Relaxed point defects in BeZnO2 (Pna21)

Each is one defect in a periodic cell, named by the atoms that it adds and removes. Nearby atoms may have rearranged, and its site needn't be the most stable one. Unless it was free, the lattice is the bulk crystal's, which may come from another functional.

Be in place of one O atom (Be33O63Zn32, charge +4), loosely relaxed in r2SCAN:
128
Lattice="0 5.9659 -9.5635 0 -5.9659 -9.5635 -10.0908 5.9659 0" pbc="T T T"
O -9.789 6.49 -17.498
O -7.01 4.933 -17.178
Zn -5.395 2.388 -16.881
Zn -2.932 0.754 -16.787
Be -0.339 -0.796 -16.739
Be -7.968 3.654 -16.696
O -0.262 -0.58 -15.109
O -7.859 3.517 -15.068
O -2.789 3.558 -15.117
O -5.326 5.379 -15.111
O -5.64 2.033 -14.874
O -3.109 0.907 -14.824
O -0.559 2.07 -14.793
O -8.127 6.872 -14.796
Zn -2.079 -0.744 -14.38
Zn -4.6 3.72 -14.365
Zn -7.128 5.208 -14.362
Be -4.679 0.756 -14.335
Be -2.208 2.241 -14.349
Zn -9.673 3.711 -14.34
Be -9.72 6.686 -14.349
Be -7.251 2.268 -14.248
O -4.821 0.558 -12.738
O -7.298 2.425 -12.666
O -2.3 2.398 -12.737
O -9.847 6.53 -12.72
O -4.805 6.532 -12.716
O -1.998 -0.919 -12.422
O -4.507 3.888 -12.408
O -1.974 5.039 -12.392
O -7.034 5.055 -12.361
O -9.573 3.872 -12.348
Zn -0.518 -3.796 -12.043
Be -2.891 -2.245 -11.976
Be -0.421 -0.734 -12.01
Zn -3 0.728 -11.976
Zn -0.493 2.254 -12.021
Be -7.926 3.72 -11.974
Be -2.894 3.721 -11.973
Be -5.397 5.213 -11.982
Zn -8.048 6.692 -11.997
Be -5.408 -0.747 -11.923
Zn -8.044 0.749 -11.935
Zn -5.487 2.235 -11.949
O -2.763 -2.425 -10.341
O -5.307 -0.56 -10.309
O -0.342 -0.572 -10.344
O -7.866 3.52 -10.323
O -2.784 3.55 -10.337
O -5.269 5.387 -10.324
O -0.25 5.377 -10.324
O -7.851 9.453 -10.265
O -0.6 2.07 -10.056
O -0.567 -3.943 -10.001
O -8.12 0.902 -9.963
O -3.12 0.929 -10.005
O -5.638 2.077 -9.978
Zn -9.732 3.67 -9.989
O -3.088 6.881 -9.977
O -5.616 8.018 -9.955
O -8.181 6.819 -9.901
Zn -4.574 -2.23 -9.654
Zn -7.051 5.127 -9.727
Be -9.913 6.72 -9.674
Be -2.17 -3.735 -9.589
Zn -7.122 -0.767 -9.59
Zn -2.161 -0.728 -9.599
Be -9.714 0.709 -9.575
Be -4.72 0.756 -9.567
Be -7.235 2.224 -9.562
Be -2.188 2.236 -9.59
Zn -4.571 3.683 -9.623
Zn -2.065 5.215 -9.612
Be -4.673 6.7 -9.583
Be -7.196 8.182 -9.581
Zn -9.676 9.671 -9.585
Be -8.309 6.648 -8.251
O -9.844 6.563 -7.986
O -2.229 -3.519 -7.937
O -4.844 0.574 -7.932
O -2.24 2.39 -7.94
O -7.366 2.499 -7.912
O -4.8 6.519 -7.897
O -7.407 8.085 -7.861
O -7.524 5.24 -7.752
O -4.427 -2.005 -7.664
O -1.946 -0.872 -7.621
O -4.463 3.856 -7.631
O -1.96 5.049 -7.62
O -9.522 9.831 -7.614
Be -2.846 -2.2 -7.17
Be -5.42 -0.753 -7.181
Zn -7.978 0.687 -7.2
Zn -3.056 0.772 -7.196
Zn -5.51 2.215 -7.181
Zn -0.453 2.288 -7.154
Be -2.826 3.692 -7.187
Zn -0.583 -3.999 -7.12
Be -0.574 -0.382 -7.087
Be -7.662 3.794 -7.111
Be -4.972 5.188 -7.103
Zn -6.876 6.625 -6.484
O -0.253 -0.577 -5.587
O -2.793 3.545 -5.556
O -7.839 3.577 -5.574
O -5.378 5.374 -5.584
O -3.098 0.901 -5.237
O -0.557 2.036 -5.21
O -5.627 2.068 -5.226
O -8.088 6.827 -5.037
Zn -2.102 -0.739 -4.773
Be -4.704 0.727 -4.787
Be -7.221 2.198 -4.782
Be -2.185 2.214 -4.794
Zn -9.676 3.717 -4.798
Be -9.713 6.696 -4.767
Zn -4.567 3.655 -4.749
Zn -7.185 5.082 -4.547
O -2.308 2.397 -3.166
O -7.329 2.399 -3.139
O -9.841 6.499 -3.145
O -9.535 3.881 -2.843
O -4.513 3.893 -2.811
O -7.029 5.02 -2.683
Be -0.367 -0.769 -2.39
Zn -2.998 0.718 -2.406
Zn -5.51 2.229 -2.406
Be -7.955 3.684 -2.332

Be in place of one O atom (Be33O63Zn32, charge -2), loosely relaxed in r2SCAN:
128
Lattice="0 5.9659 -9.5635 0 -5.9659 -9.5635 -10.0908 5.9659 0" pbc="T T T"
O -9.908 6.747 -17.527
O -6.941 5.115 -17.162
O -4.499 3.855 -17.14
Be -0.341 -0.572 -16.773
Zn -2.859 0.856 -16.761
Be -7.899 3.834 -16.772
Zn -5.546 2.217 -16.732
O -0.262 -0.516 -15.129
O -2.803 3.546 -15.068
O -7.777 3.585 -15.124
O -5.262 5.381 -15.073
O -3.105 0.925 -14.792
O -5.604 2.045 -14.772
O -8.113 6.904 -14.793
O -0.602 2.048 -14.596
Zn -2.068 -0.71 -14.412
Be -7.207 2.239 -14.359
Zn -9.603 3.78 -14.435
Zn -7.099 5.268 -14.381
Be -9.753 6.761 -14.352
Be -4.68 0.747 -14.327
Be -2.152 2.234 -14.315
Zn -4.608 3.689 -14.323
O -4.774 0.556 -12.694
O -7.277 2.393 -12.748
O -2.327 2.394 -12.663
O -9.801 6.503 -12.738
O -4.768 6.507 -12.662
O -1.989 -0.948 -12.461
O -9.49 3.896 -12.434
O -6.988 5.056 -12.419
O -4.503 3.887 -12.347
O -1.971 5.021 -12.323
Zn -0.496 -3.706 -12.149
Zn -0.421 2.281 -12.123
Be -0.363 -0.762 -12.044
Zn -8.021 0.739 -11.96
Be -7.877 3.712 -12.014
Zn -8.036 6.678 -11.959
Be -2.921 -2.226 -11.941
Be -5.423 -0.749 -11.935
Zn -2.947 0.697 -11.935
Zn -5.501 2.222 -11.942
Be -2.892 3.701 -11.911
Be -5.413 5.205 -11.929
O -0.318 -0.57 -10.491
O -7.663 3.479 -10.44
O -2.811 -2.401 -10.315
O -5.306 -0.587 -10.294
O -2.792 3.539 -10.285
O -0.225 5.327 -10.31
O -5.335 5.377 -10.274
O -7.824 9.501 -10.347
O -0.656 -4.019 -10.219
O -8.118 0.913 -9.985
O -3.05 0.877 -9.969
O -5.547 2.017 -9.975
O -0.563 2.012 -10.038
O -8.137 6.866 -9.995
O -5.599 8.005 -9.972
O -3.111 6.858 -9.941
Zn -9.617 3.597 -9.788
Be -9.769 6.605 -9.667
Be -2.158 -3.732 -9.608
Zn -7.144 -0.761 -9.576
Be -9.772 0.753 -9.618
Be -7.164 2.207 -9.572
Be -2.14 2.214 -9.574
Zn -4.603 3.698 -9.57
Zn -7.176 5.184 -9.591
Zn -2.029 5.216 -9.583
Be -7.217 8.198 -9.575
Zn -4.603 -2.263 -9.542
Zn -1.992 -0.783 -9.542
Be -4.643 0.704 -9.544
Be -4.699 6.687 -9.533
Zn -9.637 9.592 -9.545
O -9.815 5.939 -8.117
O -2.192 -3.476 -7.962
Be -9.023 4.618 -7.97
O -7.277 8.462 -7.964
O -4.712 0.533 -7.909
O -7.173 2.336 -7.892
O -2.271 2.478 -7.929
O -4.774 6.523 -7.886
O -9.422 10.197 -7.677
Zn -0.171 -3.207 -7.613
O -2.099 -0.879 -7.556
O -4.511 3.906 -7.587
O -7.435 4.943 -7.644
O -1.976 5.1 -7.597
Be -5.363 -0.758 -7.153
Zn -8.106 0.72 -7.214
Be -2.872 3.772 -7.165
Be -2.902 -2.249 -7.143
Zn -2.939 0.832 -7.131
Zn -5.383 2.162 -7.128
Zn -0.432 2.447 -7.144
Be -5.174 5.255 -7.079
Zn -8.55 7.193 -7.124
Be -0.661 -0.603 -6.998
Be -7.558 3.539 -6.985
O -0.405 -0.387 -5.472
O -2.822 3.567 -5.537
O -5.311 5.388 -5.522
O -7.613 3.527 -5.438
Zn -9.671 3.676 -5.425
O -3.082 0.923 -5.172
O -5.552 2.017 -5.169
O -8.152 6.909 -5.188
O -0.615 2.176 -4.942
Zn -7.167 5.298 -4.79
Zn -2.128 -0.764 -4.694
Be -4.654 0.718 -4.731
Be -7.164 2.19 -4.709
Be -2.214 2.265 -4.716
Zn -4.618 3.707 -4.745
Be -9.779 6.786 -4.712
O -7.275 2.37 -3.107
O -2.403 2.411 -3.104
O -9.809 6.501 -3.111
O -9.504 3.896 -2.914
O -4.527 3.907 -2.798
O -7.004 5.054 -2.819
Be -0.301 -0.806 -2.406
Zn -5.476 2.224 -2.364
Be -7.955 3.719 -2.436
Zn -2.954 0.712 -2.339

Be in place of one O atom (Be33O63Zn32, charge +3, atomic moments summing to 0.6 μB), loosely relaxed in r2SCAN:
128
Lattice="0 5.9659 -9.5635 0 -5.9659 -9.5635 -10.0908 5.9659 0" pbc="T T T"
O -9.832 6.53 -17.492
O -7.017 4.94 -17.178
Zn -5.378 2.372 -16.876
Zn -2.838 0.775 -16.769
Be -0.349 -0.755 -16.745
Be -7.969 3.657 -16.701
O -0.268 -0.584 -15.117
O -7.853 3.512 -15.075
O -2.798 3.556 -15.128
O -5.334 5.38 -15.104
O -5.644 2.027 -14.867
O -0.568 2.061 -14.857
O -3.107 0.899 -14.817
O -8.13 6.868 -14.798
Zn -2.071 -0.743 -14.369
Be -2.185 2.234 -14.383
Zn -9.674 3.714 -14.357
Zn -4.601 3.718 -14.369
Zn -7.139 5.203 -14.351
Be -9.745 6.698 -14.381
Be -4.673 0.75 -14.337
Be -7.259 2.268 -14.239
O -2.292 2.401 -12.753
O -4.818 0.556 -12.736
O -7.307 2.425 -12.655
O -9.859 6.527 -12.724
O -4.804 6.527 -12.71
O -1.995 -0.923 -12.407
O -9.562 3.883 -12.397
O -4.51 3.883 -12.411
O -1.979 5.037 -12.402
O -7.038 5.051 -12.344
Zn -0.481 -3.736 -11.988
Be -2.889 -2.25 -11.974
Be -0.394 -0.776 -11.986
Zn -2.991 0.733 -11.985
Zn -5.496 2.233 -11.954
Zn -0.487 2.251 -12.032
Be -2.892 3.717 -11.981
Be -5.399 5.208 -11.973
Zn -8.064 6.686 -12.007
Be -5.412 -0.747 -11.925
Zn -8.063 0.749 -11.934
Be -7.976 3.714 -11.948
O -2.781 -2.431 -10.343
O -5.317 -0.563 -10.309
O -0.305 -0.626 -10.329
O -7.921 3.503 -10.308
O -2.785 3.542 -10.342
O -5.275 5.38 -10.313
O -0.258 5.367 -10.326
O -7.853 9.45 -10.269
O -0.6 2.047 -10.065
O -0.582 -3.946 -10.024
O -8.13 0.893 -9.959
O -3.118 0.92 -10.009
O -5.637 2.076 -9.988
O -3.093 6.872 -9.986
O -5.617 8.015 -9.953
O -8.171 6.814 -9.909
Zn -7.065 5.1 -9.742
Be -9.909 6.691 -9.679
Be -2.174 -3.74 -9.589
Zn -4.58 -2.23 -9.649
Zn -7.135 -0.765 -9.587
Zn -2.14 -0.742 -9.62
Be -9.74 0.713 -9.566
Be -4.721 0.752 -9.567
Be -7.242 2.219 -9.565
Be -2.187 2.227 -9.593
Zn -4.57 3.677 -9.614
Zn -2.071 5.214 -9.61
Be -4.669 6.694 -9.571
Be -7.197 8.176 -9.583
Zn -9.685 9.659 -9.587
Zn -9.718 3.659 -9.546
Be -8.3 6.643 -8.259
O -9.835 6.553 -7.989
O -2.249 -3.515 -7.947
O -4.841 0.578 -7.93
O -2.239 2.389 -7.943
O -7.327 2.479 -7.914
O -4.763 6.527 -7.888
O -7.405 8.087 -7.862
O -7.505 5.244 -7.755
O -4.447 -2.003 -7.664
O -1.971 -0.858 -7.626
O -4.454 3.857 -7.626
O -1.961 5.035 -7.626
O -9.525 9.839 -7.62
Zn -0.396 -3.654 -7.281
Be -2.855 -2.203 -7.185
Be -5.428 -0.746 -7.177
Zn -8.014 0.687 -7.211
Zn -3.048 0.771 -7.194
Zn -5.509 2.222 -7.174
Zn -0.449 2.275 -7.165
Be -2.821 3.693 -7.185
Be -0.546 -0.454 -7.114
Be -7.742 3.773 -7.138
Be -4.957 5.198 -7.103
Zn -6.88 6.622 -6.483
O -0.257 -0.573 -5.584
O -2.789 3.545 -5.55
O -7.837 3.569 -5.575
O -5.375 5.376 -5.581
O -3.1 0.902 -5.23
O -0.558 2.037 -5.225
O -5.625 2.066 -5.217
O -8.091 6.827 -5.036
Zn -2.097 -0.744 -4.79
Be -4.705 0.726 -4.782
Be -7.225 2.195 -4.787
Be -2.173 2.214 -4.787
Zn -9.691 3.697 -4.822
Zn -4.566 3.658 -4.753
Be -9.726 6.701 -4.763
Zn -7.193 5.076 -4.56
O -2.288 2.399 -3.163
O -7.333 2.397 -3.138
O -9.86 6.52 -3.14
O -9.537 3.886 -2.856
O -4.517 3.891 -2.814
O -7.033 5.023 -2.694
Be -0.372 -0.76 -2.398
Zn -2.985 0.726 -2.409
Zn -5.512 2.224 -2.403
Be -7.96 3.687 -2.339
